Relaxed surfaces of PuIn7 (Fm-3m)

Miller indices refer to the conventional cell with roughly a = 9.4 Å. A slab's termination, or an adsorbate's site, needn't be the most stable one. Unless it was free, the lattice is the bulk crystal's, which may come from another functional.

A (111) slab with H added as an adsorbate (HIn14Pu2, net moment 12.1 μB), relaxed in RPBE with the first 8 atoms held:
17
Lattice="6.7932 0 0 -3.3966 5.8831 0 0 0 23.5452" pbc="T T F"
In 0 3.922 6.18
In 1.742 1.006 6.381
In 5.051 1.006 6.381
In 3.397 3.871 6.381
Pu 0 0 9.138
In 3.397 0 9.138
In -1.698 2.942 9.138
In 1.698 2.942 9.138
In 0 2.006 11.82
In -1.739 4.935 11.944
In 1.739 4.935 11.944
In 3.397 1.956 12.015
Pu 0 3.887 14.573
In 1.604 0.928 14.785
In 5.189 0.928 14.785
In 3.397 3.841 14.799
H 3.397 0.041 15.571
